Relaxed surfaces of NbCo5 (P4/mmm)

Miller indices refer to the conventional cell with roughly a = 3.6 Å, c = 11.0 Å. A slab's termination, or an adsorbate's site, needn't be the most stable one. Unless it was free, the lattice is the bulk crystal's, which may come from another functional.

A (113) slab (50 Co and 10 Nb atoms, net moment 62.1 μB), relaxed in r2SCAN:
60
Lattice="5.0685 0 0 2.5343 13.2412 0 0 0 23.2322" pbc="T T F"
Co 3.779 9.583 7.436
Co 6.358 9.583 7.436
Co 1.283 5.041 7.49
Co 3.786 5.041 7.49
Nb 5.069 7.325 7.475
Co 2.534 7.421 7.469
Nb 2.534 11.814 7.468
Co 5.069 11.878 7.463
Co 1.302 0.859 7.626
Co 3.766 0.859 7.626
Co 5.069 2.938 7.573
Co 2.534 2.953 7.581
Co 1.265 3.597 9.501
Co 3.803 3.597 9.501
Nb 2.534 5.926 9.523
Co 5.069 5.922 9.522
Co 3.814 8.139 9.489
Co 6.324 8.139 9.489
Co 2.534 10.369 9.491
Nb 5.069 10.352 9.454
Co 2.534 1.518 9.584
Co 5.069 1.506 9.574
Co 3.785 12.649 9.592
Co 6.352 12.649 9.592
Co 2.534 0.073 11.616
Co 5.069 0.073 11.616
Co 1.26 2.182 11.584
Co 3.809 2.182 11.584
Co 2.534 4.465 11.645
Nb 5.069 4.52 11.646
Co 3.801 6.693 11.616
Co 6.336 6.693 11.616
Nb 2.534 8.866 11.587
Co 5.069 8.921 11.587
Co 3.794 11.204 11.648
Co 6.343 11.204 11.648
Co 1.25 0.738 13.641
Co 3.818 0.738 13.641
Co 5.069 11.868 13.649
Co 5.069 3.018 13.741
Co 1.279 5.247 13.743
Co 3.789 5.247 13.743
Co 2.534 7.464 13.71
Nb 5.069 7.461 13.709
Co 3.799 9.79 13.732
Co 6.338 9.79 13.732
Co 2.534 11.88 13.658
Nb 2.534 3.035 13.778
Co 3.836 12.528 15.606
Co 6.301 12.528 15.606
Co 3.817 8.346 15.743
Co 6.32 8.346 15.743
Co 2.534 10.449 15.659
Co 5.069 10.433 15.651
Co 2.534 1.508 15.77
Nb 5.069 1.573 15.765
Co 1.245 3.804 15.796
Co 3.824 3.804 15.796
Co 5.069 5.966 15.763
Nb 2.534 6.062 15.757

A (001) slab (10 Co and 2 Nb atoms, net moment 13 μB), relaxed in r2SCAN with the first 4 atoms held:
12
Lattice="3.584 0 0 0 3.584 0 0 0 23.7068" pbc="T T F"
Co 1.792 0 10.738
Co 0 1.792 10.738
Nb 0 0 12.705
Co 1.792 1.792 12.652
Co 1.792 0 7.383
Co 0 1.792 7.383
Co 1.792 1.792 9.04
Co 0 0 9.051
Co 1.792 0 14.513
Co 0 1.792 14.513
Co 1.792 1.792 16.091
Nb 0 0 16.374

A (112) slab (50 Co and 10 Nb atoms, net moment 62 μB), relaxed in r2SCAN with the first 24 atoms held:
60
Lattice="5.0685 0 0 0 11.9673 0 0 0 25.8869" pbc="T T F"
Co 0 3.837 10.834
Co 2.534 3.837 10.834
Co 1.267 1.784 11.273
Co 3.801 1.784 11.273
Nb 0 11.433 11.587
Co 2.534 11.481 11.61
Co 1.267 9.284 11.981
Co 3.801 9.284 11.981
Co 0 7.087 12.353
Nb 2.534 7.135 12.376
Co 1.267 4.817 12.69
Co 3.801 4.817 12.69
Co 0 2.764 13.129
Co 2.534 2.764 13.129
Co 1.267 0.711 13.568
Co 3.801 0.711 13.568
Co 0 10.407 13.905
Nb 2.534 10.359 13.883
Co 1.267 8.211 14.277
Co 3.801 8.211 14.277
Co 2.534 6.014 14.649
Nb 0 6.062 14.671
Co 1.267 3.743 14.986
Co 3.801 3.743 14.986
Co 1.175 11.367 7.477
Co 3.893 11.367 7.477
Co 0 9.16 7.762
Nb 2.534 9.185 7.828
Co 1.26 6.92 8.191
Co 3.809 6.92 8.191
Co 0 4.889 8.628
Co 2.534 4.86 8.619
Co 1.233 2.833 9.025
Co 3.836 2.833 9.025
Co 0 0.706 9.24
Nb 2.534 0.553 9.259
Co 1.274 10.35 9.668
Co 3.795 10.35 9.668
Nb 0 8.167 10.035
Co 2.534 8.163 10.052
Co 1.271 5.874 10.403
Co 3.797 5.874 10.403
Co 0 1.682 15.407
Co 2.534 1.693 15.429
Co 1.274 11.616 15.865
Co 3.794 11.616 15.865
Nb 0 9.303 16.209
Co 2.534 9.298 16.208
Co 1.276 7.101 16.629
Co 3.792 7.101 16.629
Nb 2.534 4.99 16.94
Co 0 4.925 16.961
Co 1.231 2.707 17.2
Co 3.838 2.707 17.2
Co 0 0.649 17.626
Co 2.534 0.684 17.652
Co 1.26 10.571 18.063
Co 3.808 10.571 18.063
Co 0 8.324 18.415
Nb 2.534 8.332 18.355

A (100) slab (30 Co and 6 Nb atoms, net moment 38.2 μB), relaxed in r2SCAN with the first 12 atoms held:
36
Lattice="3.584 0 0 0 10.841 0 0 0 23.7399" pbc="T T F"
Co 1.792 0 10.974
Nb 0 1.779 10.974
Co 1.792 3.747 10.974
Co 0 5.42 10.974
Co 1.792 7.094 10.974
Nb 0 9.062 10.974
Co 0 0 12.766
Co 1.792 1.832 12.766
Co 0 3.747 12.766
Co 1.792 5.42 12.766
Co 0 7.094 12.766
Co 1.792 9.008 12.766
Nb 0 1.674 7.321
Nb 0 9.167 7.321
Co 1.792 0 7.543
Co 1.792 3.714 7.548
Co 0 5.42 7.469
Co 1.792 7.127 7.548
Co 1.792 1.836 9.138
Co 1.792 9.005 9.138
Co 0 0 9.151
Co 0 3.706 9.189
Co 1.792 5.42 9.232
Co 0 7.135 9.189
Nb 0 1.798 14.539
Co 1.792 3.725 14.545
Co 1.792 7.116 14.545
Nb 0 9.043 14.539
Co 1.792 0 14.567
Co 0 5.42 14.558
Co 0 3.714 16.319
Co 1.792 5.42 16.258
Co 0 7.127 16.319
Co 0 0 16.434
Co 1.792 1.926 16.435
Co 1.792 8.915 16.435
